Relaxed crystal structures

Mg2CoSe3 (R-3m), relaxed in r2SCAN+rVV10:
{"group": "R-3m", "cell": {"a": 3.799, "c": 27.801}, "sites": [["Mg", "6c", 0, 0, 0.1098], ["Co", "3a", 0, 0, 0], ["Se", "3b", 0, 0, 0.5], ["Se", "6c", 0, 0, 0.2818]]}

Mg2CoSe3 (Cmc21), relaxed in r2SCAN+rVV10:
{"group": "Cmc2_1", "cell": {"a": 12.374, "b": 7.132, "c": 6.666}, "sites": [["Mg", "8b", 0.1644, 0.33, 0], ["Co", "4a", 0, 0.1627, 0.5018], ["Se", "8b", 0.1594, 0.3266, 0.3856], ["Se", "4a", 0, 0.1498, 0.8639]]}

Mg2CoSe3 (P2/m), relaxed in r2SCAN+rVV10:
{"group": "P2/m", "cell": {"a": 6.723, "b": 3.871, "c": 9.844, "beta": 104.64}, "sites": [["Co", "2m", 0.1588, 0, 0.9245], ["Mg", "2m", 0.6076, 0, 0.339], ["Mg", "2n", 0.1004, 0.5, 0.3299], ["Se", "2m", 0.212, 0, 0.1736], ["Se", "2n", 0.7075, 0.5, 0.1674], ["Se", "1c", 0, 0, 0.5], ["Se", "1h", 0.5, 0.5, 0.5]]}

Mg2CoSe3 (P4/nmm), relaxed in r2SCAN+rVV10:
{"group": "P4/nmm", "origin": 1, "cell": {"a": 3.791, "c": 16.682}, "sites": [["Co", "2a", 0, 0, 0], ["Se", "2c", 0, 0.5, 0.0842], ["Mg", "2c", 0, 0.5, 0.2598], ["Se", "2c", 0, 0.5, 0.4196], ["Mg", "2c", 0, 0.5, 0.5876], ["Se", "2c", 0, 0.5, 0.7516]]}

Mg2CoSe3 (P-3m1), relaxed in r2SCAN+rVV10:
{"group": "P-3m1", "cell": {"a": 3.815, "c": 115.589}, "sites": [["Co", "1a", 0, 0, 0], ["Co", "2c", 0, 0, 0.0218], ["Co", "2c", 0, 0, 0.0438], ["Co", "2c", 0, 0, 0.0654], ["Co", "2c", 0, 0, 0.0874], ["Co", "2c", 0, 0, 0.11], ["Co", "2c", 0, 0, 0.1316], ["Se", "2d", "1/3", "2/3", 0.0111], ["Se", "2d", "2/3", "1/3", 0.0327], ["Se", "2d", "1/3", "2/3", 0.0545], ["Se", "2d", "2/3", "1/3", 0.0768], ["Se", "2d", "1/3", "2/3", 0.098], ["Se", "2d", "2/3", "1/3", 0.1195], ["Se", "2d", "1/3", "2/3", 0.1436], ["Se", "2c", 0, 0, 0.1712], ["Se", "2d", "2/3", "1/3", 0.1986], ["Se", "2d", "1/3", "2/3", 0.226], ["Se", "2c", 0, 0, 0.2534], ["Se", "2d", "2/3", "1/3", 0.2808], ["Se", "2d", "1/3", "2/3", 0.3082], ["Se", "2c", 0, 0, 0.3356], ["Se", "2d", "2/3", "1/3", 0.363], ["Se", "2d", "1/3", "2/3", 0.3904], ["Se", "2c", 0, 0, 0.4178], ["Se", "2d", "2/3", "1/3", 0.4452], ["Se", "2d", "1/3", "2/3", 0.4726], ["Se", "1b", 0, 0, 0.5], ["Mg", "2d", "2/3", "1/3", 0.1575], ["Mg", "2d", "1/3", "2/3", 0.1849], ["Mg", "2c", 0, 0, 0.2123], ["Mg", "2d", "2/3", "1/3", 0.2397], ["Mg", "2d", "1/3", "2/3", 0.2671], ["Mg", "2c", 0, 0, 0.2945], ["Mg", "2d", "2/3", "1/3", 0.3219], ["Mg", "2d", "1/3", "2/3", 0.3493], ["Mg", "2c", 0, 0, 0.3767], ["Mg", "2d", "2/3", "1/3", 0.4041], ["Mg", "2d", "1/3", "2/3", 0.4315], ["Mg", "2c", 0, 0, 0.4589], ["Mg", "2d", "2/3", "1/3", 0.4863]]}

Mg2CoSe3 (P4/nmm), relaxed in r2SCAN+rVV10:
{"group": "P4/nmm", "origin": 1, "cell": {"a": 3.821, "c": 97.545}, "sites": [["Co", "4f", 0, 0, 0.0267], ["Co", "4f", 0, 0, 0.0802], ["Co", "4f", 0, 0, 0.1338], ["Se", "2c", 0, 0.5, 0.0409], ["Se", "2c", 0, 0.5, 0.0944], ["Se", "2c", 0, 0.5, 0.1481], ["Se", "2c", 0, 0.5, 0.9875], ["Se", "2c", 0, 0.5, 0.934], ["Se", "2c", 0, 0.5, 0.8804], ["Mg", "2c", 0, 0.5, 0.1779], ["Se", "2c", 0, 0.5, 0.2051], ["Mg", "2c", 0, 0.5, 0.2332], ["Se", "2c", 0, 0.5, 0.2611], ["Mg", "2c", 0, 0.5, 0.2892], ["Se", "2c", 0, 0.5, 0.3173], ["Mg", "2c", 0, 0.5, 0.3454], ["Se", "2c", 0, 0.5, 0.3735], ["Mg", "2c", 0, 0.5, 0.4016], ["Se", "2c", 0, 0.5, 0.4297], ["Mg", "2c", 0, 0.5, 0.4578], ["Se", "2c", 0, 0.5, 0.4859], ["Mg", "2c", 0, 0.5, 0.5141], ["Se", "2c", 0, 0.5, 0.5422], ["Mg", "2c", 0, 0.5, 0.5703], ["Se", "2c", 0, 0.5, 0.5984], ["Mg", "2c", 0, 0.5, 0.6265], ["Se", "2c", 0, 0.5, 0.6546], ["Mg", "2c", 0, 0.5, 0.6827], ["Se", "2c", 0, 0.5, 0.7108], ["Mg", "2c", 0, 0.5, 0.739], ["Se", "2c", 0, 0.5, 0.7671], ["Mg", "2c", 0, 0.5, 0.7957], ["Se", "2c", 0, 0.5, 0.8238]]}

Mg2CoSe3 (Imm2), relaxed in r2SCAN+rVV10:
{"group": "Imm2", "cell": {"a": 4.091, "b": 12.344, "c": 5.814}, "sites": [["Co", "2a", 0, 0, 0], ["Mg", "4d", 0, 0.3354, 0.0021], ["Se", "2b", 0, 0.5, 0.2735], ["Se", "4d", 0, 0.1603, 0.2394]]}

Mg2CoSe3 (P-3m1), relaxed in r2SCAN+rVV10:
{"group": "P-3m1", "cell": {"a": 3.807, "c": 9.223}, "sites": [["Co", "1a", 0, 0, 0], ["Se", "2d", "1/3", "2/3", 0.1539], ["Mg", "2d", "2/3", "1/3", 0.3283], ["Se", "1b", 0, 0, 0.5]]}

Mg2CoSe3 (P-3m1), relaxed in r2SCAN+rVV10:
{"group": "P-3m1", "cell": {"a": 3.814, "c": 97.823}, "sites": [["Co", "1a", 0, 0, 0], ["Co", "2c", 0, 0, 0.026], ["Co", "2c", 0, 0, 0.0514], ["Co", "2c", 0, 0, 0.0775], ["Co", "2c", 0, 0, 0.1041], ["Co", "2c", 0, 0, 0.1296], ["Se", "2d", "1/3", "2/3", 0.0127], ["Se", "2d", "2/3", "1/3", 0.0387], ["Se", "2d", "1/3", "2/3", 0.065], ["Se", "2d", "2/3", "1/3", 0.09], ["Se", "2d", "1/3", "2/3", 0.1154], ["Se", "2d", "2/3", "1/3", 0.1435], ["Se", "2d", "1/3", "2/3", 0.1762], ["Se", "2c", 0, 0, 0.2086], ["Se", "2d", "2/3", "1/3", 0.241], ["Se", "2d", "1/3", "2/3", 0.2734], ["Se", "2c", 0, 0, 0.3057], ["Se", "2d", "2/3", "1/3", 0.3381], ["Se", "2d", "1/3", "2/3", 0.3705], ["Se", "2c", 0, 0, 0.4029], ["Se", "2d", "2/3", "1/3", 0.4352], ["Se", "2d", "1/3", "2/3", 0.4676], ["Se", "1b", 0, 0, 0.5], ["Mg", "2c", 0, 0, 0.1601], ["Mg", "2d", "2/3", "1/3", 0.1924], ["Mg", "2d", "1/3", "2/3", 0.2248], ["Mg", "2c", 0, 0, 0.2572], ["Mg", "2d", "2/3", "1/3", 0.2895], ["Mg", "2d", "1/3", "2/3", 0.3219], ["Mg", "2c", 0, 0, 0.3543], ["Mg", "2d", "2/3", "1/3", 0.3867], ["Mg", "2d", "1/3", "2/3", 0.4191], ["Mg", "2c", 0, 0, 0.4514], ["Mg", "2d", "2/3", "1/3", 0.4838]]}

Mg2CoSe3 (Cmc21), relaxed in r2SCAN:
{"group": "Cmc2_1", "cell": {"a": 12.42, "b": 7.158, "c": 6.69}, "sites": [["Mg", "8b", 0.1644, 0.3301, 0], ["Co", "4a", 0, 0.1627, 0.5016], ["Se", "8b", 0.1595, 0.3266, 0.3854], ["Se", "4a", 0, 0.1501, 0.8639]]}

Mg2CoSe3 (Cm), relaxed in r2SCAN+rVV10:
{"group": "Cm", "cell": {"a": 6.686, "b": 3.872, "c": 113.841, "beta": 90.02}, "sites": [["Mg", "2a", 0, 0, 0], ["Mg", "2a", 0.0002, 0, 0.0829], ["Mg", "2a", 0.0009, 0, 0.1658], ["Mg", "2a", 0.0015, 0, 0.2487], ["Mg", "2a", 0.0022, 0, 0.3315], ["Mg", "2a", 0.0028, 0, 0.4144], ["Mg", "2a", 0.0035, 0, 0.4973], ["Mg", "2a", 0.0042, 0, 0.5802], ["Mg", "2a", 0.3332, 0, 0.0276], ["Mg", "2a", 0.3338, 0, 0.1105], ["Mg", "2a", 0.3344, 0, 0.1934], ["Mg", "2a", 0.3351, 0, 0.2763], ["Mg", "2a", 0.3357, 0, 0.3592], ["Mg", "2a", 0.3364, 0, 0.4421], ["Mg", "2a", 0.3371, 0, 0.5249], ["Mg", "2a", 0.3378, 0, 0.6079], ["Mg", "2a", 0.6667, 0, 0.0553], ["Mg", "2a", 0.6673, 0, 0.1381], ["Mg", "2a", 0.668, 0, 0.221], ["Mg", "2a", 0.6686, 0, 0.3039], ["Mg", "2a", 0.6693, 0, 0.3868], ["Mg", "2a", 0.67, 0, 0.4697], ["Mg", "2a", 0.6706, 0, 0.5526], ["Mg", "2a", 0.6723, 0, 0.6358], ["Co", "2a", 0.0163, 0, 0.6967], ["Co", "2a", 0.0183, 0, 0.9492], ["Co", "2a", 0.0199, 0, 0.7809], ["Co", "2a", 0.0225, 0, 0.8651], ["Co", "2a", 0.3375, 0, 0.6687], ["Co", "2a", 0.3554, 0, 0.7528], ["Co", "2a", 0.356, 0, 0.837], ["Co", "2a", 0.3603, 0, 0.9212], ["Co", "2a", 0.669, 0, 0.9768], ["Co", "2a", 0.6821, 0, 0.7248], ["Co", "2a", 0.6825, 0, 0.809], ["Co", "2a", 0.6959, 0, 0.8931], ["Se", "2a", 0.0005, 0, 0.1241], ["Se", "2a", 0.0011, 0, 0.207], ["Se", "2a", 0.0018, 0, 0.2899], ["Se", "2a", 0.0025, 0, 0.3728], ["Se", "2a", 0.0031, 0, 0.4557], ["Se", "2a", 0.0038, 0, 0.5386], ["Se", "2a", 0.0047, 0, 0.6214], ["Se", "2a", 0.0098, 0, 0.6759], ["Se", "2a", 0.0236, 0, 0.76], ["Se", "2a", 0.0243, 0, 0.8442], ["Se", "2a", 0.0264, 0, 0.9283], ["Se", "2a", 0.3334, 0, 0.0689], ["Se", "2a", 0.334, 0, 0.1517], ["Se", "2a", 0.3347, 0, 0.2346], ["Se", "2a", 0.3353, 0, 0.3175], ["Se", "2a", 0.3346, 0, 0.9855], ["Se", "2a", 0.336, 0, 0.4004], ["Se", "2a", 0.3367, 0, 0.4833], ["Se", "2a", 0.3373, 0, 0.5662], ["Se", "2a", 0.3409, 0, 0.6484], ["Se", "2a", 0.3513, 0, 0.7319], ["Se", "2a", 0.3515, 0, 0.8161], ["Se", "2a", 0.3642, 0, 0.9003], ["Se", "2a", 0.6665, 0, 0.0136], ["Se", "2a", 0.6669, 0, 0.0965], ["Se", "2a", 0.6676, 0, 0.1794], ["Se", "2a", 0.6682, 0, 0.2623], ["Se", "2a", 0.6689, 0, 0.3451], ["Se", "2a", 0.6696, 0, 0.428], ["Se", "2a", 0.6702, 0, 0.5109], ["Se", "2a", 0.6709, 0, 0.5938], ["Se", "2a", 0.6844, 0, 0.7039], ["Se", "2a", 0.6851, 0, 0.9562], ["Se", "2a", 0.6858, 0, 0.788], ["Se", "2a", 0.6915, 0, 0.8722], ["Se", "2a", 0.9998, 0, 0.0412]]}

Mg2CoSe3 (Pmn21), relaxed in r2SCAN+rVV10:
{"group": "Pmn2_1", "cell": {"a": 3.864, "b": 69.797, "c": 5.473}, "sites": [["Co", "2a", 0, 0.0418, 0.8496], ["Co", "2a", 0, 0.0974, 0.849], ["Co", "2a", 0, 0.1524, 0.8497], ["Co", "2a", 0, 0.986, 0.8497], ["Co", "2a", 0, 0.9303, 0.85], ["Co", "2a", 0, 0.8743, 0.8497], ["Se", "2a", 0, 0.0139, 0.0986], ["Se", "2a", 0, 0.0696, 0.0988], ["Se", "2a", 0, 0.1251, 0.1004], ["Se", "2a", 0, 0.9582, 0.0985], ["Se", "2a", 0, 0.9023, 0.0982], ["Se", "2a", 0, 0.8457, 0.0857], ["Se", "2a", 0, 0.1833, 0.0399], ["Se", "2a", 0, 0.2377, 0.0307], ["Se", "2a", 0, 0.293, 0.0306], ["Se", "2a", 0, 0.3482, 0.0305], ["Se", "2a", 0, 0.4034, 0.0304], ["Se", "2a", 0, 0.4586, 0.0304], ["Se", "2a", 0, 0.5138, 0.0304], ["Se", "2a", 0, 0.569, 0.0304], ["Se", "2a", 0, 0.6241, 0.0304], ["Se", "2a", 0, 0.6793, 0.0305], ["Se", "2a", 0, 0.7344, 0.0306], ["Se", "2a", 0, 0.7893, 0.0306], ["Mg", "2a", 0, 0.1844, 0.5198], ["Mg", "2a", 0, 0.2384, 0.5306], ["Mg", "2a", 0, 0.2932, 0.5306], ["Mg", "2a", 0, 0.3483, 0.5305], ["Mg", "2a", 0, 0.4035, 0.5304], ["Mg", "2a", 0, 0.4586, 0.5304], ["Mg", "2a", 0, 0.5138, 0.5304], ["Mg", "2a", 0, 0.569, 0.5304], ["Mg", "2a", 0, 0.6242, 0.5304], ["Mg", "2a", 0, 0.6794, 0.5305], ["Mg", "2a", 0, 0.7348, 0.5305], ["Mg", "2a", 0, 0.7906, 0.5271]]}

Mg2CoSe3 (Pmm2), relaxed in r2SCAN+rVV10:
{"group": "Pmm2", "cell": {"a": 3.853, "b": 3.87, "c": 98.703}, "sites": [["Co", "1c", 0.5, 0, 0.0158], ["Co", "1b", 0, 0.5, 0.0426], ["Co", "1c", 0.5, 0, 0.0705], ["Co", "1b", 0, 0.5, 0.0985], ["Co", "1c", 0.5, 0, 0.1266], ["Co", "1b", 0, 0.5, 0.1546], ["Co", "1c", 0.5, 0, 0.1827], ["Co", "1b", 0, 0.5, 0.2107], ["Co", "1c", 0.5, 0, 0.2388], ["Co", "1b", 0, 0.5, 0.2668], ["Co", "1c", 0.5, 0, 0.2948], ["Co", "1b", 0, 0.5, 0.323], ["Se", "1d", 0.5, 0.5, 0.0286], ["Se", "1a", 0, 0, 0.0564], ["Se", "1d", 0.5, 0.5, 0.0845], ["Se", "1a", 0, 0, 0.1125], ["Se", "1d", 0.5, 0.5, 0.1406], ["Se", "1a", 0, 0, 0.1686], ["Se", "1d", 0.5, 0.5, 0.1967], ["Se", "1a", 0, 0, 0.2247], ["Se", "1d", 0.5, 0.5, 0.2527], ["Se", "1a", 0, 0, 0.2808], ["Se", "1d", 0.5, 0.5, 0.3087], ["Se", "1a", 0, 0, 0.3353], ["Se", "1d", 0.5, 0.5, 0.3631], ["Se", "1a", 0, 0, 0.3911], ["Se", "1d", 0.5, 0.5, 0.4185], ["Se", "1a", 0, 0, 0.4462], ["Se", "1d", 0.5, 0.5, 0.4738], ["Se", "1a", 0, 0, 0.5015], ["Se", "1d", 0.5, 0.5, 0.5291], ["Se", "1a", 0, 0, 0.5567], ["Se", "1d", 0.5, 0.5, 0.5844], ["Se", "1a", 0, 0, 0.612], ["Se", "1d", 0.5, 0.5, 0.6397], ["Se", "1a", 0, 0, 0.6673], ["Se", "1d", 0.5, 0.5, 0.6949], ["Se", "1a", 0, 0, 0.7226], ["Se", "1d", 0.5, 0.5, 0.7502], ["Se", "1a", 0, 0, 0.7778], ["Se", "1d", 0.5, 0.5, 0.8055], ["Se", "1a", 0, 0, 0.8331], ["Se", "1d", 0.5, 0.5, 0.8607], ["Se", "1a", 0, 0, 0.8884], ["Se", "1d", 0.5, 0.5, 0.916], ["Se", "1a", 0, 0, 0.9437], ["Se", "1d", 0.5, 0.5, 0.9711], ["Se", "1a", 0, 0, -0.0006], ["Mg", "1a", 0, 0, 0.3635], ["Mg", "1d", 0.5, 0.5, 0.3901], ["Mg", "1a", 0, 0, 0.4183], ["Mg", "1d", 0.5, 0.5, 0.4458], ["Mg", "1a", 0, 0, 0.4735], ["Mg", "1d", 0.5, 0.5, 0.5011], ["Mg", "1a", 0, 0, 0.5288], ["Mg", "1d", 0.5, 0.5, 0.5564], ["Mg", "1a", 0, 0, 0.584], ["Mg", "1d", 0.5, 0.5, 0.6117], ["Mg", "1a", 0, 0, 0.6393], ["Mg", "1d", 0.5, 0.5, 0.6669], ["Mg", "1a", 0, 0, 0.6946], ["Mg", "1d", 0.5, 0.5, 0.7222], ["Mg", "1a", 0, 0, 0.7498], ["Mg", "1d", 0.5, 0.5, 0.7775], ["Mg", "1a", 0, 0, 0.8051], ["Mg", "1d", 0.5, 0.5, 0.8327], ["Mg", "1a", 0, 0, 0.8604], ["Mg", "1d", 0.5, 0.5, 0.888], ["Mg", "1a", 0, 0, 0.9157], ["Mg", "1d", 0.5, 0.5, 0.9431], ["Mg", "1a", 0, 0, 0.9713], ["Mg", "1d", 0.5, 0.5, 0.9977]]}

Mg2CoSe3 (Imm2), relaxed in r2SCAN+rVV10:
{"group": "Imm2", "cell": {"a": 3.864, "b": 151.192, "c": 5.473}, "sites": [["Co", "4d", 0, 0.0129, 0.8496], ["Co", "4d", 0, 0.0386, 0.8498], ["Co", "4d", 0, 0.0645, 0.8496], ["Co", "4d", 0, 0.4232, 0.8497], ["Co", "4d", 0, 0.4486, 0.8489], ["Co", "4d", 0, 0.4743, 0.8494], ["Co", "2b", 0, 0.5, 0.8495], ["Se", "2a", 0, 0, 0.0984], ["Se", "4d", 0, 0.0257, 0.0983], ["Se", "4d", 0, 0.0515, 0.0981], ["Se", "4d", 0, 0.0777, 0.0857], ["Se", "4d", 0, 0.1037, 0.0306], ["Se", "4d", 0, 0.1291, 0.0306], ["Se", "4d", 0, 0.1545, 0.0305], ["Se", "4d", 0, 0.18, 0.0305], ["Se", "4d", 0, 0.2054, 0.0304], ["Se", "4d", 0, 0.2309, 0.0304], ["Se", "4d", 0, 0.2564, 0.0304], ["Se", "4d", 0, 0.2818, 0.0304], ["Se", "4d", 0, 0.3073, 0.0304], ["Se", "4d", 0, 0.3328, 0.0305], ["Se", "4d", 0, 0.3583, 0.0306], ["Se", "4d", 0, 0.3838, 0.0308], ["Se", "4d", 0, 0.409, 0.0399], ["Se", "4d", 0, 0.4358, 0.1003], ["Se", "4d", 0, 0.4614, 0.0986], ["Se", "4d", 0, 0.4871, 0.0985], ["Mg", "4d", 0, 0.1031, 0.527], ["Mg", "4d", 0, 0.1289, 0.5304], ["Mg", "4d", 0, 0.1544, 0.5305], ["Mg", "4d", 0, 0.1799, 0.5304], ["Mg", "4d", 0, 0.2054, 0.5304], ["Mg", "4d", 0, 0.2309, 0.5304], ["Mg", "4d", 0, 0.2564, 0.5304], ["Mg", "4d", 0, 0.2818, 0.5304], ["Mg", "4d", 0, 0.3073, 0.5304], ["Mg", "4d", 0, 0.3328, 0.5305], ["Mg", "4d", 0, 0.3582, 0.5306], ["Mg", "4d", 0, 0.3835, 0.5307], ["Mg", "4d", 0, 0.4084, 0.5199]]}

Mg2CoSe3 (Cmc21), relaxed in r2SCAN+U:
{"group": "Cmc2_1", "cell": {"a": 12.463, "b": 7.19, "c": 6.723}, "sites": [["Mg", "8b", 0.1649, 0.331, 0], ["Co", "4a", 0, 0.1635, 0.501], ["Se", "8b", 0.161, 0.328, 0.3835], ["Se", "4a", 0, 0.1542, 0.8671]]}

Mg2CoSe3 (Imm2), relaxed in r2SCAN+U:
{"group": "Imm2", "cell": {"a": 3.908, "b": 153.393, "c": 5.514}, "sites": [["Co", "4d", 0, 0.0133, 0.8512], ["Co", "4d", 0, 0.0398, 0.8515], ["Co", "4d", 0, 0.0664, 0.8524], ["Co", "4d", 0, 0.421, 0.8531], ["Co", "4d", 0, 0.4471, 0.8502], ["Co", "4d", 0, 0.4735, 0.851], ["Co", "2b", 0, 0.5, 0.8511], ["Se", "2a", 0, 0, 0.0945], ["Se", "4d", 0, 0.0265, 0.0945], ["Se", "4d", 0, 0.0531, 0.094], ["Se", "4d", 0, 0.08, 0.0804], ["Se", "4d", 0, 0.1058, 0.025], ["Se", "4d", 0, 0.1308, 0.0247], ["Se", "4d", 0, 0.1559, 0.0248], ["Se", "4d", 0, 0.181, 0.0248], ["Se", "4d", 0, 0.2061, 0.0248], ["Se", "4d", 0, 0.2312, 0.0248], ["Se", "4d", 0, 0.2563, 0.0248], ["Se", "4d", 0, 0.2814, 0.0248], ["Se", "4d", 0, 0.3065, 0.0248], ["Se", "4d", 0, 0.3316, 0.0248], ["Se", "4d", 0, 0.3567, 0.0248], ["Se", "4d", 0, 0.3819, 0.0248], ["Se", "4d", 0, 0.4066, 0.0337], ["Se", "4d", 0, 0.434, 0.0968], ["Se", "4d", 0, 0.4603, 0.0948], ["Se", "4d", 0, 0.4868, 0.0946], ["Mg", "4d", 0, 0.1052, 0.5213], ["Mg", "4d", 0, 0.1306, 0.5247], ["Mg", "4d", 0, 0.1558, 0.5248], ["Mg", "4d", 0, 0.1809, 0.5248], ["Mg", "4d", 0, 0.2061, 0.5248], ["Mg", "4d", 0, 0.2312, 0.5248], ["Mg", "4d", 0, 0.2563, 0.5248], ["Mg", "4d", 0, 0.2814, 0.5248], ["Mg", "4d", 0, 0.3065, 0.5248], ["Mg", "4d", 0, 0.3316, 0.5248], ["Mg", "4d", 0, 0.3566, 0.5248], ["Mg", "4d", 0, 0.3816, 0.5247], ["Mg", "4d", 0, 0.4062, 0.5119]]}
